Relaxed surfaces of NbV4Ni4P4 (I4/m)

Miller indices refer to the conventional cell with roughly a = 9.7 Å, c = 3.4 Å. A slab's termination, or an adsorbate's site, needn't be the most stable one. Unless it was free, the lattice is the bulk crystal's, which may come from another functional.

A (231) slab (5 Nb, 20 Ni, 20 P and 20 V atoms), relaxed in r2SCAN:
65
Lattice="7.0051 0 0 2.056 10.676 0 0 0 24.5297" pbc="T T F"
P 4.463 4.229 7.332
V 6.453 5.814 7.715
Ni 5.353 8.267 7.825
P 6.594 10.084 7.757
V 4.096 1.895 7.938
Ni 3.841 6.204 7.994
Nb 6.616 3.17 8.139
P 1.688 6.663 8.157
Ni 4.387 10.475 8.182
Ni 2.865 8.513 8.39
P 1.676 1.817 8.532
V 2.209 4.215 8.544
V 6.591 0.291 8.725
P 5.258 6.845 9.505
V 7.381 8.347 9.534
V 4.858 4.425 9.817
Ni 4.164 0.072 9.863
P 5.338 1.94 9.959
Ni 3.101 2.362 10.221
Nb 7.412 5.616 10.179
Ni 4.658 8.815 10.155
P 2.498 9.258 10.366
Ni 1.567 0.434 10.45
V 2.946 6.723 10.513
V 7.443 2.862 10.729
P 2.507 4.347 10.879
P 6.157 9.362 11.603
V 6.164 0.209 11.68
Ni 4.992 2.651 11.941
V 5.685 7.001 11.898
P 6.142 4.474 12.053
Ni 3.428 0.642 12.206
Ni 3.988 4.954 12.323
Nb 8.239 8.136 12.265
P 1.275 1.123 12.477
Ni 2.424 2.945 12.589
V 3.787 9.272 12.632
V 1.252 5.388 12.849
P 3.315 6.911 12.927
P 4.909 1.25 13.65
V 6.978 2.735 13.8
V 6.527 9.55 14.017
Ni 5.849 5.163 14.079
P 6.974 7.014 14.163
Ni 4.315 3.235 14.309
Ni 4.815 7.458 14.374
Nb 2.06 10.657 14.35
P 2.078 3.656 14.57
V 2.558 1.172 14.712
Ni 3.253 5.525 14.667
V 2.091 7.926 14.995
P 4.214 9.428 15.024
V 7.83 5.306 15.805
V 5.207 1.382 15.985
P 5.74 3.779 15.998
Ni 6.607 7.76 16.14
Ni 5.086 5.798 16.348
Nb 0.799 2.426 16.39
P 7.785 9.61 16.373
Ni 5.632 10.069 16.535
V 3.32 3.702 16.592
Ni 4.119 8.006 16.705
P 2.879 6.188 16.772
V 3.021 10.458 16.814
P 2.953 1.367 17.198

A (231) slab with C added as an adsorbate (1 C, 5 Nb, 20 Ni, 20 P and 20 V atoms, net moment 0.3 μB), relaxed in r2SCAN with the first 34 atoms held:
66
Lattice="7.0051 0 0 2.056 10.676 0 0 0 24.5297" pbc="T T F"
P 4.463 4.229 6.082
V 6.453 5.814 6.465
P 6.594 10.084 6.507
Ni 5.353 8.267 6.575
V 4.096 1.895 6.688
Ni 3.841 6.204 6.744
Nb 6.616 3.17 6.889
P 1.688 6.663 6.907
Ni 4.387 10.475 6.932
Ni 2.865 8.513 7.14
P 1.676 1.817 7.282
V 2.209 4.215 7.294
V 6.591 0.291 7.475
P 5.258 6.845 8.255
V 7.381 8.347 8.284
Ni 4.164 0.072 8.613
V 4.858 4.425 8.567
P 5.338 1.94 8.709
Nb 7.412 5.616 8.929
Ni 4.658 8.815 8.905
Ni 3.101 2.362 8.971
P 2.498 9.258 9.116
Ni 1.567 0.434 9.2
V 2.946 6.723 9.263
V 7.443 2.862 9.479
P 2.507 4.347 9.629
V 6.164 0.209 10.43
P 6.157 9.362 10.353
V 5.685 7.001 10.648
Ni 4.992 2.651 10.691
P 6.142 4.474 10.803
Ni 3.428 0.642 10.956
Nb 8.239 8.136 11.015
Ni 3.988 4.954 11.073
P 1.262 1.107 11.238
Ni 2.403 2.941 11.338
V 3.78 9.274 11.387
V 1.253 5.389 11.602
P 3.315 6.909 11.677
P 4.913 1.244 12.39
V 6.975 2.737 12.545
V 6.538 9.544 12.743
Ni 5.862 5.165 12.827
P 6.987 7.024 12.92
Ni 4.288 3.261 13.025
Ni 4.823 7.446 13.121
Nb 2.059 10.67 13.175
P 2.062 3.648 13.333
Ni 3.243 5.53 13.425
V 2.567 1.155 13.46
P 4.247 9.419 13.747
V 2.113 7.928 13.778
V 7.824 5.31 14.573
V 5.031 1.482 14.708
P 5.741 3.778 14.715
Ni 6.628 7.716 14.914
Nb 0.746 2.351 15.135
Ni 5.091 5.769 15.105
P 7.829 9.554 15.198
V 3.312 3.691 15.336
Ni 5.711 10.035 15.269
C 6.593 0.562 15.406
P 2.888 6.174 15.538
Ni 4.164 7.97 15.451
V 3.265 10.268 15.681
P 2.926 1.345 15.953

A (231) slab with O added as an adsorbate (5 Nb, 20 Ni, 1 O, 20 P and 20 V atoms, net moment 0.3 μB), relaxed in r2SCAN with the first 34 atoms held:
66
Lattice="7.0051 0 0 2.056 10.676 0 0 0 24.5297" pbc="T T F"
P 4.463 4.229 6.082
V 6.453 5.814 6.465
P 6.594 10.084 6.507
Ni 5.353 8.267 6.575
V 4.096 1.895 6.688
Ni 3.841 6.204 6.744
Nb 6.616 3.17 6.889
P 1.688 6.663 6.907
Ni 4.387 10.475 6.932
Ni 2.865 8.513 7.14
P 1.676 1.817 7.282
V 2.209 4.215 7.294
V 6.591 0.291 7.475
P 5.258 6.845 8.255
V 7.381 8.347 8.284
Ni 4.164 0.072 8.613
V 4.858 4.425 8.567
P 5.338 1.94 8.709
Nb 7.412 5.616 8.929
Ni 4.658 8.815 8.905
Ni 3.101 2.362 8.971
P 2.498 9.258 9.116
Ni 1.567 0.434 9.2
V 2.946 6.723 9.263
V 7.443 2.862 9.479
P 2.507 4.347 9.629
V 6.164 0.209 10.43
P 6.157 9.362 10.353
V 5.685 7.001 10.648
Ni 4.992 2.651 10.691
P 6.142 4.474 10.803
Ni 3.428 0.642 10.956
Nb 8.239 8.136 11.015
Ni 3.988 4.954 11.073
P 1.274 1.126 11.231
Ni 2.427 2.946 11.338
V 3.784 9.275 11.379
V 1.248 5.387 11.599
P 3.316 6.911 11.667
P 4.904 1.245 12.428
V 6.985 2.749 12.568
Ni 5.837 5.175 12.82
V 6.509 9.555 12.771
P 6.957 7.02 12.888
Ni 4.329 3.213 13.081
Ni 4.794 7.478 13.122
Nb 2.051 10.645 13.085
P 2.101 3.662 13.32
Ni 3.267 5.526 13.408
V 2.536 1.183 13.463
V 2.077 7.901 13.721
P 4.194 9.45 13.79
V 7.848 5.324 14.526
P 5.749 3.84 14.695
V 5.334 1.374 14.88
Ni 6.568 7.705 14.878
P 7.731 9.508 15.036
Ni 5.066 5.824 15.11
Nb 0.825 2.495 15.191
V 3.328 3.744 15.35
Ni 5.617 10.081 15.29
P 2.88 6.206 15.514
Ni 4.09 8.038 15.46
V 2.892 10.532 15.609
P 3.015 1.394 15.92
O 6.698 1.257 16.304
